Relaxed point defects in MgHgZn2Te4 (I-42m)

Each is one defect in a periodic cell, named by the atoms that it adds and removes. Nearby atoms may have rearranged, and its site needn't be the most stable one. Unless it was free, the lattice is the bulk crystal's, which may come from another functional.

One Te vacancy (Hg6Mg6Te23Zn12, charge +2), relaxed in r2SCAN+rVV10:
47
Lattice="3.1217 -9.3652 -6.3519 3.1217 9.3652 -6.3519 9.3652 -3.1217 6.3519" pbc="T T T"
Zn 6.262 -3.145 -9.581
Zn 5.858 3.517 -9.178
Zn 9.766 -0.419 -9.145
Te 4.61 -4.628 -8.112
Te 4.67 1.539 -8.06
Te 7.785 -1.61 -8.026
Hg 6.597 -5.89 -6.706
Mg 3.139 -3.071 -6.373
Mg 9.341 -3.161 -6.314
Hg 12.419 -0.044 -6.303
Hg 6.295 0.061 -6.278
Mg 9.357 3.105 -6.348
Hg 6.2 6.167 -6.301
Te 4.662 -1.554 -4.675
Te 7.807 -4.689 -4.563
Te 14.104 -4.606 -4.608
Te 10.852 -1.589 -4.626
Te 7.87 1.602 -4.615
Te 4.65 4.596 -4.629
Zn 9.438 -6.29 -3.189
Zn 6.207 -3.055 -3.192
Zn 12.433 -3.106 -3.194
Zn 3.105 0.013 -3.229
Zn 6.285 3.114 -3.161
Zn 9.365 0.01 -3.131
Te 10.905 -10.876 -1.751
Te 7.793 -7.763 -1.711
Te 4.733 -4.695 -1.71
Te 10.937 -4.7 -1.716
Te 1.609 -1.589 -1.746
Te 7.778 -1.548 -1.71
Te 4.734 1.476 -1.74
Te 10.97 1.551 -1.706
Te 7.784 4.724 -1.693
Mg 12.181 5.939 -0.358
Hg 9.342 -3.134 -0.008
Mg 6.3 0.014 0
Mg 12.47 -0.03 -0.018
Hg 9.406 3.157 -0.007
Te 10.909 -7.734 1.628
Te 4.744 -1.584 1.636
Te 7.772 -4.709 1.693
Te 10.939 -1.561 1.678
Te 7.831 1.548 1.678
Zn 9.341 -6.23 3.144
Zn 9.388 -0.023 3.111
Zn 6.25 -3.144 3.155

One Te vacancy (Hg6Mg6Te23Zn12, charge -2), relaxed in r2SCAN+rVV10:
47
Lattice="3.1217 -9.3652 -6.3519 3.1217 9.3652 -6.3519 9.3652 -3.1217 6.3519" pbc="T T T"
Zn 6.232 -3.106 -9.524
Zn 8.768 0.704 -9.268
Zn 7.026 2.417 -9.302
Te 7.863 -1.58 -8.077
Te 4.707 1.574 -8.107
Te 4.775 -4.693 -8.018
Mg 3.293 -9.165 -6.44
Hg 6.163 -0.121 -6.368
Mg 3.183 3.138 -6.401
Mg 9.225 -3.257 -6.32
Hg 5.197 -7.244 -5.983
Te 7.569 -4.919 -4.827
Te 14.212 -4.514 -4.725
Te 10.866 -1.629 -4.721
Te 7.816 1.579 -4.718
Te 4.692 4.696 -4.682
Te 4.623 -1.659 -4.636
Zn 9.307 -6.162 -3.289
Zn 6.314 -3.233 -3.242
Zn 12.509 -3.1 -3.222
Zn 9.363 -0.003 -3.239
Zn 6.228 3.086 -3.178
Zn 3.229 0.048 -3.15
Te 10.965 -10.87 -1.757
Te 10.96 -4.707 -1.772
Te 7.778 -1.547 -1.759
Te 10.977 1.542 -1.762
Te 7.781 4.76 -1.754
Te 7.863 -7.727 -1.679
Te 4.725 -4.689 -1.673
Te 1.584 -1.523 -1.73
Te 4.637 1.66 -1.637
Mg 12.465 -6.331 -0.067
Mg 6.205 0.026 -0.071
Hg 9.439 3.225 -0.053
Mg 6.32 -6.18 0.016
Hg 9.409 -3.088 -0.022
Hg 9.453 -9.275 0.077
Hg 3.242 -3.004 0.067
Te 7.82 1.6 1.622
Te 7.827 -4.647 1.749
Te 11.002 -1.503 1.687
Te 11.148 -7.909 1.803
Te 4.604 -1.29 1.781
Zn 9.485 -6.289 3.108
Zn 6.184 -2.971 3.111
Zn 9.43 0.133 3.163

One Te vacancy (Hg6Mg6Te23Zn12, charge -1, atomic moments summing to 0.5 μB), relaxed in r2SCAN+rVV10:
47
Lattice="3.1217 -9.3652 -6.3519 3.1217 9.3652 -6.3519 9.3652 -3.1217 6.3519" pbc="T T T"
Zn 6.174 -3.132 -9.521
Zn 9.244 0.199 -9.374
Te 4.84 1.607 -8.248
Te 7.798 -1.585 -8.055
Te 4.749 -4.709 -7.962
Mg 3.245 3.119 -6.485
Mg 3.304 -9.116 -6.413
Mg 9.234 -3.243 -6.322
Hg 6.122 -0.033 -6.338
Hg 6.217 6.281 -6.337
Hg 5.301 -7.14 -5.669
Te 7.57 -4.907 -4.82
Te 14.217 -4.526 -4.743
Te 4.611 -1.637 -4.65
Te 10.853 -1.613 -4.713
Te 7.775 1.599 -4.667
Te 4.651 4.663 -4.657
Zn 9.326 -6.146 -3.292
Zn 6.296 -3.213 -3.254
Zn 12.533 -3.092 -3.252
Zn 9.342 0.002 -3.227
Zn 3.212 0.066 -3.171
Zn 6.178 3.09 -3.115
Zn 4.148 -7.075 -3.026
Te 10.95 -4.656 -1.79
Te 7.743 -1.54 -1.756
Te 10.975 1.541 -1.769
Te 10.964 -10.841 -1.74
Te 7.83 -7.69 -1.672
Te 4.704 -4.741 -1.749
Te 1.554 -1.481 -1.737
Te 7.769 4.749 -1.73
Te 4.537 1.672 -1.572
Mg 12.418 -6.288 -0.08
Mg 6.208 0.079 -0.082
Mg 6.249 -6.162 0.045
Hg 9.408 -3.049 -0.024
Hg 9.447 3.199 -0.049
Hg 9.43 -9.263 0.098
Te 11.026 -1.473 1.643
Te 7.819 1.598 1.64
Te 7.782 -4.596 1.725
Te 4.601 -1.36 1.716
Te 11.063 -7.811 1.782
Zn 9.411 -6.231 3.089
Zn 6.188 -2.992 3.175
Zn 9.451 0.132 3.159

One Mg vacancy (Hg6Mg5Te24Zn12, charge -2), relaxed in r2SCAN+rVV10:
47
Lattice="3.1217 -9.3652 -6.3519 3.1217 9.3652 -6.3519 9.3652 -3.1217 6.3519" pbc="T T T"
Zn 6.147 -3.067 -9.584
Te 4.66 -4.683 -8.072
Te 7.827 -1.595 -8.072
Te 4.659 1.593 -8.068
Mg 9.377 -3.124 -6.364
Hg 6.233 -0.009 -6.369
Mg 3.125 3.133 -6.356
Hg 6.12 -6.357 -6.248
Te 4.489 -8.008 -4.776
Te 14.253 -4.485 -4.764
Te 7.815 -4.68 -4.671
Te 10.929 -1.59 -4.652
Te 4.662 4.686 -4.651
Te 4.641 -1.599 -4.642
Te 7.828 1.584 -4.645
Zn 6.182 -9.291 -3.247
Zn 3.216 -6.31 -3.248
Zn 9.358 -6.254 -3.177
Zn 12.569 -3.197 -3.241
Zn 6.246 -3.14 -3.181
Zn 9.404 0.005 -3.174
Zn 6.234 3.143 -3.162
Zn 3.052 -0.081 -3.119
Te 7.778 -7.799 -1.705
Te 4.692 -4.704 -1.704
Te 10.968 -4.712 -1.719
Te 7.789 -1.537 -1.707
Te 4.681 1.54 -1.712
Te 10.949 1.571 -1.691
Te 7.813 4.7 -1.695
Te 11.11 -11.111 -1.582
Te 1.382 -1.374 -1.59
Hg 9.477 -9.461 -0.109
Hg 3.024 -2.999 -0.096
Mg 12.486 -6.287 -0.01
Mg 6.256 -6.233 -0.004
Hg 9.381 -3.135 0.028
Mg 6.223 0.007 -0.008
Hg 9.464 3.229 0.148
Te 10.95 -7.803 1.712
Te 7.786 -4.715 1.729
Te 4.704 -1.538 1.711
Te 10.957 -1.527 1.716
Te 7.784 1.531 1.701
Zn 9.471 -6.194 3.238
Zn 6.306 -3.03 3.239
Zn 9.275 -0.064 3.24

One Mg vacancy (Hg6Mg5Te24Zn12, charge -1, atomic moments summing to 0.6 μB), loosely relaxed in r2SCAN+rVV10:
47
Lattice="3.1217 -9.3652 -6.3519 3.1217 9.3652 -6.3519 9.3652 -3.1217 6.3519" pbc="T T T"
Zn 6.145 -3.052 -9.569
Te 4.671 -4.677 -8.06
Te 7.824 -1.594 -8.06
Te 4.654 1.585 -8.062
Mg 9.365 -3.14 -6.367
Hg 6.232 -0.01 -6.358
Mg 3.135 3.146 -6.368
Mg 9.36 3.112 -6.356
Hg 6.124 -6.348 -6.241
Te 4.486 -7.993 -4.775
Te 14.261 -4.487 -4.774
Te 7.812 -4.688 -4.656
Te 10.923 -1.615 -4.652
Te 4.633 -1.597 -4.629
Te 7.819 1.579 -4.64
Te 4.648 4.692 -4.64
Zn 6.157 -9.288 -3.227
Zn 3.198 -6.322 -3.221
Zn 9.374 -6.259 -3.184
Zn 12.578 -3.199 -3.24
Zn 6.244 -3.137 -3.179
Zn 9.396 -0.001 -3.182
Zn 6.241 3.149 -3.165
Zn 3.082 -0.015 -3.137
Te 7.798 -7.817 -1.704
Te 4.665 -4.689 -1.7
Te 10.976 -4.716 -1.73
Te 7.788 -1.541 -1.713
Te 1.385 -1.391 -1.652
Te 4.687 1.56 -1.701
Te 10.93 1.562 -1.69
Te 7.816 4.694 -1.692
Te 11.127 -11.119 -1.635
Hg 9.465 -9.472 -0.043
Mg 12.485 -6.279 -0.011
Hg 9.394 -3.132 0
Hg 3.031 -3.005 -0.011
Mg 6.241 0.016 -0.016
Hg 9.475 3.238 0.154
Te 10.955 -7.801 1.727
Te 7.776 -4.711 1.691
Te 4.709 -1.51 1.726
Te 10.969 -1.523 1.693
Te 7.805 1.525 1.707
Zn 9.385 -6.215 3.211
Zn 6.289 -3.079 3.216
Zn 9.34 -0.045 3.216

One interstitial Te atom (Hg6Mg6Te25Zn12, charge -2), loosely relaxed in r2SCAN+rVV10:
49
Lattice="3.1217 -9.3652 -6.3519 3.1217 9.3652 -6.3519 9.3652 -3.1217 6.3519" pbc="T T T"
Zn 6.232 -3.082 -9.584
Zn 6.17 3.131 -9.542
Te 4.65 -4.675 -8.154
Te 7.789 -1.506 -8.119
Te 4.51 1.699 -8.039
Hg 6.245 -6.388 -6.564
Mg 9.35 -3.064 -6.441
Hg 6.161 0.102 -6.391
Hg 6.244 6.109 -6.23
Te 7.67 -4.611 -4.894
Te 4.559 -1.695 -4.929
Te 4.614 -7.804 -4.702
Te 14.049 -4.617 -4.702
Te 10.865 -1.532 -4.707
Te 7.796 1.675 -4.739
Te 4.55 4.568 -4.663
Te 10.651 -7.396 -4.316
Te 2.392 1.372 -3.952
Zn 6.079 -3.162 -3.494
Zn 6.243 -9.331 -3.255
Zn 12.478 -3.061 -3.226
Zn 9.184 -0.021 -3.193
Zn 6.208 3.105 -3.177
Zn 9.032 -5.875 -3.11
Zn 3.704 -0.433 -2.8
Te 7.549 -1.711 -2.051
Te 11.004 -10.925 -1.763
Te 4.667 -4.693 -1.795
Te 10.876 1.675 -1.828
Te 7.76 4.775 -1.804
Te 7.694 -7.721 -1.709
Te 10.825 -4.514 -1.703
Te 1.627 -1.657 -1.654
Te 5.067 1.43 -1.469
Mg 12.313 -6.299 -0.246
Hg 9.362 -9.356 -0.083
Mg 6.241 -6.112 -0.03
Mg 12.093 -0.074 0.094
Hg 9.15 3.093 0.052
Mg 6.65 -0.047 0.166
Te 9.287 -0.487 0.508
Hg 10.163 -3.17 0.617
Te 10.92 -7.754 1.64
Te 7.864 -4.578 1.612
Te 4.748 -1.495 1.648
Zn 9.523 -0.114 3.04
Zn 9.325 -6.183 3.113
Zn 6.283 -3.078 3.116
Mg 9.401 -3.152 6.273

One interstitial Te atom (Hg6Mg6Te25Zn12, charge -1, atomic moments summing to 0.6 μB), loosely relaxed in r2SCAN+rVV10:
49
Lattice="3.1217 -9.3652 -6.3519 3.1217 9.3652 -6.3519 9.3652 -3.1217 6.3519" pbc="T T T"
Zn 6.219 -3.062 -9.603
Zn 6.179 3.136 -9.524
Te 4.65 -4.653 -8.157
Te 7.792 -1.517 -8.127
Te 4.53 1.672 -8.045
Hg 6.239 -6.361 -6.531
Mg 9.344 -3.07 -6.439
Hg 6.213 0.112 -6.407
Hg 6.288 6.118 -6.202
Te 7.671 -4.593 -4.853
Te 4.592 -1.65 -4.892
Te 4.628 -7.791 -4.678
Te 14.049 -4.588 -4.72
Te 10.863 -1.537 -4.716
Te 7.806 1.7 -4.743
Te 4.555 4.595 -4.667
Te 10.635 -7.385 -4.524
Te 2.297 1.476 -3.93
Zn 6.066 -3.15 -3.429
Zn 9.21 0.007 -3.251
Zn 6.248 -9.326 -3.24
Zn 12.469 -3.051 -3.239
Zn 6.186 3.105 -3.196
Zn 12.444 3.133 -3.206
Zn 9.049 -5.932 -3.12
Zn 3.558 -0.476 -2.828
Te 7.629 -1.675 -2.04
Te 10.994 -10.895 -1.771
Te 4.678 -4.688 -1.765
Te 10.885 1.6 -1.813
Te 7.744 4.769 -1.814
Te 7.733 -7.741 -1.709
Te 10.867 -4.579 -1.729
Te 1.581 -1.693 -1.612
Te 4.97 1.406 -1.551
Mg 12.365 -6.298 -0.187
Hg 9.382 -9.367 -0.053
Mg 0.045 0.023 -0.078
Mg 6.28 -6.122 -0.04
Hg 9.279 3.16 -0.05
Mg 6.602 -0.093 0.076
Mg 12.161 -0.081 0.078
Te 9.334 -0.701 0.59
Hg 10.236 -3.377 0.683
Te 10.929 -7.757 1.664
Te 7.861 -4.621 1.668
Te 4.76 -1.479 1.655
Zn 6.277 -3.066 3.13
Zn 9.2 0.213 3.051

One interstitial Mg atom (Hg6Mg7Te24Zn12, charge +2), loosely relaxed in r2SCAN+rVV10:
49
Lattice="3.1217 -9.3652 -6.3519 3.1217 9.3652 -6.3519 9.3652 -3.1217 6.3519" pbc="T T T"
Zn 6.348 -3.12 -9.52
Zn 9.365 -0.019 -9.536
Zn 6.23 3.153 -9.505
Te 4.71 -4.703 -8.014
Te 7.834 -1.565 -8.041
Te 4.679 1.591 -8.043
Mg 9.365 -3.104 -6.363
Mg 3.148 3.129 -6.365
Mg 9.344 3.103 -6.381
Mg 3.128 -3.115 -6.282
Hg 6.258 0.018 -6.327
Hg 6.443 -6.496 -6.127
Te 14.122 -4.603 -4.694
Te 10.895 -1.573 -4.662
Te 4.674 4.663 -4.661
Te 4.603 -7.859 -4.606
Te 7.835 -4.63 -4.647
Te 4.683 -1.572 -4.642
Te 7.834 1.592 -4.635
Mg 12.485 -6.241 -3.255
Zn 9.275 -6.239 -3.153
Zn 6.202 -3.151 -3.177
Zn 12.48 -3.013 -3.164
Zn 3.114 -0.043 -3.183
Zn 9.383 0.024 -3.203
Zn 6.263 3.145 -3.204
Te 7.792 -1.551 -1.774
Te 4.695 1.552 -1.769
Te 10.915 -10.942 -1.715
Te 7.762 -7.802 -1.711
Te 4.699 -4.707 -1.702
Te 10.903 -4.653 -1.66
Te 1.557 -1.565 -1.719
Te 10.978 1.516 -1.724
Te 7.755 4.739 -1.724
Hg 9.371 3.132 -0.157
Mg 6.161 -0.087 -0.136
Mg 0.079 0.069 -0.127
Hg 9.359 -9.343 0.018
Hg 3.151 -3.114 0.018
Hg 9.114 -2.904 0.233
Te 7.727 1.49 1.64
Te 10.946 -7.789 1.71
Te 7.749 -4.764 1.725
Te 4.725 -1.526 1.706
Te 10.993 -1.528 1.708
Zn 9.385 -6.249 3.172
Zn 6.249 -3.132 3.159
Zn 9.37 -0.083 3.184

One interstitial Hg atom (Hg7Mg6Te24Zn12, charge +1, atomic moments summing to 0.6 μB), relaxed in r2SCAN+rVV10:
49
Lattice="3.1217 -9.3652 -6.3519 3.1217 9.3652 -6.3519 9.3652 -3.1217 6.3519" pbc="T T T"
Zn 6.304 -3.118 -9.521
Zn 9.362 -0.029 -9.495
Te 4.681 1.594 -8.052
Te 7.825 -1.584 -8.027
Te 4.847 -4.833 -7.917
Mg 3.138 3.128 -6.375
Mg 9.362 -3.114 -6.344
Hg 6.255 0.02 -6.325
Hg 12.482 0.018 -6.318
Hg 6.247 6.243 -6.335
Hg 6.459 -6.502 -6.148
Te 14.203 -4.524 -4.758
Te 4.659 -1.601 -4.69
Te 4.66 4.657 -4.658
Te 4.631 -7.87 -4.583
Te 7.862 -4.652 -4.623
Te 10.901 -1.578 -4.648
Te 7.841 1.6 -4.644
Zn 3.112 -6.213 -3.169
Zn 6.199 -3.158 -3.209
Zn 12.489 -3.062 -3.163
Zn 3.109 -0.037 -3.243
Zn 9.387 0.03 -3.191
Zn 6.264 3.146 -3.197
Zn 9.347 6.237 -3.169
Zn 9.338 -6.243 -3.14
Hg 12.497 -6.247 -3.127
Te 7.757 -1.539 -1.802
Te 4.708 1.51 -1.802
Te 10.913 -10.913 -1.734
Te 7.777 -7.797 -1.699
Te 4.695 -4.702 -1.705
Te 1.572 -1.558 -1.749
Te 10.971 1.538 -1.714
Te 7.757 4.725 -1.697
Te 10.791 -4.528 -1.558
Mg 6.116 -0.132 -0.158
Mg 0.125 0.123 -0.171
Hg 9.371 3.134 -0.059
Mg 6.233 -6.248 -0.03
Mg 12.497 -6.249 -0.049
Hg 9.116 -2.908 0.199
Te 7.646 1.424 1.578
Te 10.97 -7.766 1.683
Te 7.732 -4.743 1.743
Te 4.692 -1.544 1.717
Te 10.968 -1.495 1.706
Zn 9.384 -6.251 3.16
Zn 9.366 -0.014 3.174

Te in place of one Mg atom (Hg6Mg5Te25Zn12, charge +2), loosely relaxed in r2SCAN+rVV10:
48
Lattice="3.1217 -9.3652 -6.3519 3.1217 9.3652 -6.3519 9.3652 -3.1217 6.3519" pbc="T T T"
Zn 6.315 -3.156 -9.479
Zn 9.398 -0.092 -9.48
Zn 6.153 3.151 -9.487
Te 4.66 -4.642 -8.058
Te 7.808 -1.576 -8.029
Te 4.662 1.572 -8.035
Hg 6.344 -6.169 -6.441
Mg 9.345 -3.135 -6.353
Mg 9.351 3.111 -6.365
Hg 6.242 0.012 -6.3
Hg 12.351 0.094 -6.254
Hg 6.316 6.129 -6.263
Te 4.773 -7.722 -4.55
Te 7.821 -4.652 -4.628
Te 4.651 -1.593 -4.641
Te 10.859 -1.594 -4.639
Te 7.837 1.591 -4.641
Te 4.644 4.631 -4.635
Te 13.927 -4.77 -4.516
Zn 9.368 -6.233 -3.187
Zn 6.24 -3.104 -3.171
Zn 9.347 0.008 -3.17
Zn 3.187 0.089 -3.244
Zn 6.265 3.12 -3.185
Zn 12.43 3.098 -3.222
Zn 9.34 6.181 -3.225
Zn 12.414 -3.039 -3.104
Te 10.821 -10.792 -1.804
Te 1.707 -1.649 -1.818
Te 7.763 -7.765 -1.747
Te 4.707 -4.727 -1.742
Te 10.935 -4.716 -1.712
Te 7.784 -1.543 -1.714
Te 4.743 1.536 -1.711
Te 10.96 1.528 -1.715
Te 7.766 4.721 -1.709
Hg 9.293 3.049 -0.089
Mg 12.485 -6.223 -0.011
Hg 9.359 -3.116 -0.022
Mg 6.27 -0.013 -0.014
Mg 12.481 -0.004 -0.01
Te 12.469 6.218 -0.012
Te 10.944 -7.765 1.693
Te 7.787 -4.703 1.679
Te 4.723 -1.537 1.693
Te 10.943 -1.545 1.684
Te 7.772 1.533 1.714
Zn 9.443 0.048 3.113

Te in place of one Mg atom (Hg6Mg5Te25Zn12, charge +1, atomic moments summing to 0.6 μB), loosely relaxed in r2SCAN+rVV10:
48
Lattice="3.1217 -9.3652 -6.3519 3.1217 9.3652 -6.3519 9.3652 -3.1217 6.3519" pbc="T T T"
Zn 9.35 -0.005 -9.516
Zn 6.235 3.108 -9.522
Zn 6.336 -3.165 -9.405
Te 4.696 -4.673 -7.999
Te 7.86 -1.568 -8.005
Te 4.675 1.608 -8.013
Mg 3.131 -3.106 -6.364
Hg 6.207 -6.321 -6.276
Mg 9.366 -3.144 -6.329
Hg 6.26 0.014 -6.318
Hg 12.375 0.073 -6.263
Hg 6.312 6.145 -6.271
Te 4.679 -1.588 -4.652
Te 4.609 -7.883 -4.617
Te 7.813 -4.675 -4.645
Te 10.879 -1.593 -4.613
Te 7.841 1.609 -4.631
Te 4.658 4.649 -4.614
Te 13.944 -4.794 -4.383
Zn 3.236 0.125 -3.26
Zn 9.362 -6.22 -3.174
Zn 6.266 -3.111 -3.178
Zn 9.369 0.039 -3.16
Zn 6.289 3.15 -3.153
Zn 12.44 -3.041 -3.064
Te 10.813 -10.724 -1.887
Te 1.769 -1.659 -1.9
Te 7.766 -7.762 -1.727
Te 4.721 -4.713 -1.735
Te 10.929 -4.706 -1.683
Te 7.794 -1.526 -1.717
Te 4.735 1.586 -1.692
Te 10.966 1.581 -1.701
Te 7.815 4.75 -1.694
Te 12.128 5.873 -0.406
Mg 6.241 -6.24 -0.006
Hg 9.347 -3.111 -0.003
Mg 6.252 -0.003 -0.033
Mg 12.487 0.033 -0.006
Hg 9.335 3.113 0.014
Te 10.976 -7.799 1.68
Te 7.784 -4.695 1.699
Te 4.685 -1.501 1.676
Te 10.954 -1.519 1.676
Te 7.749 1.538 1.707
Zn 9.362 -6.276 3.103
Zn 6.209 -3.116 3.105
Zn 9.47 0.11 3.105

Mg in place of one Te atom (Hg6Mg7Te23Zn12, charge +2), relaxed in r2SCAN+rVV10:
48
Lattice="3.1217 -9.3652 -6.3519 3.1217 9.3652 -6.3519 9.3652 -3.1217 6.3519" pbc="T T T"
Zn 6.196 -3.182 -9.559
Zn 9.794 -0.518 -9.218
Zn 5.738 3.544 -9.221
Te 7.774 -1.587 -8.078
Te 4.655 1.525 -8.088
Te 4.751 -4.749 -8.005
Mg 3.335 -9.162 -6.369
Mg 9.293 -3.201 -6.414
Hg 6.29 0.053 -6.266
Mg 9.325 3.093 -6.321
Hg 12.634 -0.353 -6.177
Hg 5.94 6.438 -6.164
Hg 5.395 -7.078 -6.146
Te 7.679 -4.813 -4.796
Te 14.239 -4.524 -4.694
Te 4.652 -1.598 -4.715
Te 10.778 -1.651 -4.64
Te 7.81 1.626 -4.58
Te 4.628 4.591 -4.642
Mg 5.913 -6.565 -3.508
Zn 9.423 -6.173 -3.303
Zn 12.474 -3.163 -3.265
Zn 6.32 -3.073 -3.308
Zn 3.252 0.047 -3.204
Zn 12.415 3.172 -3.181
Zn 9.353 0.035 -3.147
Zn 6.204 3.133 -3.083
Te 11.017 -10.922 -1.778
Te 7.782 -7.794 -1.77
Te 4.689 -4.694 -1.773
Te 10.948 -4.698 -1.759
Te 1.565 -1.48 -1.78
Te 7.779 -1.552 -1.741
Te 10.966 1.554 -1.709
Te 7.817 4.728 -1.714
Te 4.591 1.637 -1.623
Mg 12.538 -6.25 -0.135
Mg 6.285 0.109 -0.122
Hg 9.432 -3.058 -0.034
Mg 12.453 -0.048 -0.032
Hg 9.481 3.232 0.01
Te 10.845 -7.678 1.579
Te 7.808 -4.695 1.621
Te 4.854 -1.602 1.58
Te 7.834 1.598 1.625
Te 10.959 -1.539 1.726
Zn 9.413 0.132 3.129
Zn 6.316 -3.19 3.157

Mg in place of one Te atom (Hg6Mg7Te23Zn12, charge +4), relaxed in r2SCAN+rVV10:
48
Lattice="3.1217 -9.3652 -6.3519 3.1217 9.3652 -6.3519 9.3652 -3.1217 6.3519" pbc="T T T"
Zn 6.22 -3.178 -9.63
Zn 9.762 -0.524 -9.195
Zn 5.694 3.531 -9.163
Te 4.551 -4.601 -8.135
Te 7.726 -1.602 -8.103
Te 4.622 1.496 -8.086
Hg 6.546 -5.932 -6.879
Mg 9.377 -3.099 -6.49
Hg 6.266 0.054 -6.304
Mg 9.324 3.074 -6.29
Hg 12.662 -0.479 -6.101
Hg 5.803 6.44 -6.102
Te 7.821 -4.674 -4.669
Te 4.631 -1.569 -4.72
Te 14.124 -4.583 -4.642
Te 10.754 -1.671 -4.589
Te 7.829 1.554 -4.623
Te 4.588 4.511 -4.633
Zn 3.105 0.014 -3.28
Zn 12.356 3.039 -3.257
Zn 9.289 6.132 -3.27
Mg 6.201 -6.292 -3.236
Zn 9.515 -6.314 -3.206
Zn 12.408 -3.172 -3.207
Zn 6.178 -2.987 -3.21
Zn 6.275 3.082 -3.182
Zn 9.324 0.013 -3.115
Te 10.849 -10.916 -1.892
Te 1.562 -1.644 -1.891
Te 4.737 1.425 -1.775
Te 7.812 -7.853 -1.708
Te 4.637 -4.687 -1.708
Te 10.919 -4.725 -1.713
Te 7.77 -1.583 -1.72
Te 10.922 1.521 -1.702
Te 7.778 4.662 -1.72
Mg 12.076 5.834 -0.53
Mg 12.419 -0.081 -0.059
Mg 12.453 -6.219 -0.018
Hg 9.344 -3.144 -0.017
Mg 6.311 -0.003 -0.037
Hg 9.435 3.173 0.021
Te 10.829 -7.782 1.573
Te 7.763 -4.726 1.649
Te 4.733 -1.619 1.561
Te 7.832 1.533 1.632
Te 10.911 -1.578 1.669
Zn 9.394 -0.006 3.074

Mg in place of one Te atom (Hg6Mg7Te23Zn12, charge -2), relaxed in r2SCAN+rVV10:
48
Lattice="3.1217 -9.3652 -6.3519 3.1217 9.3652 -6.3519 9.3652 -3.1217 6.3519" pbc="T T T"
Zn 8.619 -0.598 -10.214
Zn 6.229 -3.108 -9.57
Te 4.542 -4.519 -8.172
Te 4.689 1.625 -8.117
Te 7.801 -1.753 -7.936
Hg 5.053 -6.936 -6.681
Hg 12.444 -0.084 -6.465
Hg 6.173 -0.018 -6.393
Mg 3.189 3.149 -6.365
Mg 9.26 -3.381 -6.272
Mg 3.799 -9.166 -5.838
Te 7.55 -4.931 -4.693
Te 14.202 -4.504 -4.7
Te 10.827 -1.667 -4.693
Te 7.851 1.591 -4.73
Te 4.732 4.742 -4.694
Te 4.632 -1.607 -4.631
Mg 5.691 -7.27 -4.011
Zn 3.345 -6.363 -3.413
Zn 6.238 -3.197 -3.16
Zn 12.511 -3.103 -3.191
Zn 9.362 0.009 -3.225
Zn 6.271 3.114 -3.221
Zn 9.307 -6.205 -3.146
Zn 3.177 0.042 -3.122
Te 7.674 -7.788 -1.799
Te 10.918 -4.649 -1.726
Te 1.537 -1.462 -1.656
Te 7.756 -1.507 -1.744
Te 10.964 1.536 -1.718
Te 4.666 1.694 -1.699
Te 7.822 4.703 -1.715
Te 4.623 -4.633 -1.638
Te 11.13 -11.035 -1.546
Mg 6.287 -6.173 -0.052
Mg 6.185 0.075 -0.086
Mg 12.405 -6.235 0.003
Hg 9.375 -3.02 0.02
Hg 9.455 3.187 0.049
Hg 3.319 -2.87 0.075
Te 10.897 -7.836 1.683
Te 7.838 -4.703 1.711
Te 10.976 -1.463 1.729
Te 7.749 1.593 1.655
Te 4.924 -1.438 1.878
Zn 9.436 -6.234 3.199
Zn 9.266 0.039 3.183
Zn 6.399 -3.109 3.274

Mg in place of one Te atom (Hg6Mg7Te23Zn12, charge -4), relaxed in r2SCAN+rVV10:
48
Lattice="3.1217 -9.3652 -6.3519 3.1217 9.3652 -6.3519 9.3652 -3.1217 6.3519" pbc="T T T"
Zn 8.819 -0.363 -10.195
Zn 5.915 2.547 -10.099
Zn 6.243 -3.099 -9.505
Te 4.622 -4.604 -8.105
Te 7.842 -1.683 -7.936
Te 4.523 1.55 -7.919
Hg 5.57 -6.91 -6.45
Hg 6.227 -0.041 -6.325
Mg 3.178 3.266 -6.263
Mg 9.426 -3.127 -6.213
Mg 3.721 -8.761 -5.456
Te 7.734 -4.761 -4.782
Te 11.025 -1.502 -4.653
Te 7.893 1.606 -4.671
Te 4.789 4.839 -4.684
Te 14.197 -4.47 -4.594
Te 4.614 -1.626 -4.602
Mg 5.461 -7.032 -3.769
Zn 9.192 -6.283 -3.193
Zn 6.257 -3.248 -3.19
Zn 9.431 -0.016 -3.177
Zn 6.283 3.202 -3.222
Zn 12.412 -3.155 -3.105
Zn 3.111 0.033 -3.128
Te 7.526 -7.888 -1.922
Te 4.678 -4.932 -1.885
Te 4.787 1.589 -1.77
Te 10.86 -4.802 -1.7
Te 7.766 -1.552 -1.731
Te 10.949 1.611 -1.642
Te 7.842 4.738 -1.648
Te 1.328 -1.12 -1.539
Hg 9.644 -9.17 -0.387
Hg 3.334 -2.817 -0.418
Mg 6.307 -6.243 -0.1
Mg 12.427 -6.323 0.043
Hg 9.374 -3.108 0.023
Mg 6.202 -0.01 -0.011
Hg 9.444 3.229 0.17
Te 7.774 -4.723 1.706
Te 10.973 -1.469 1.683
Te 7.76 1.532 1.717
Te 4.897 -1.6 1.812
Te 10.882 -7.652 1.88
Zn 9.33 -0.024 3.238
Zn 9.423 -6.056 3.331
Zn 6.43 -3.069 3.333
Te 8.231 -1.824 4.826
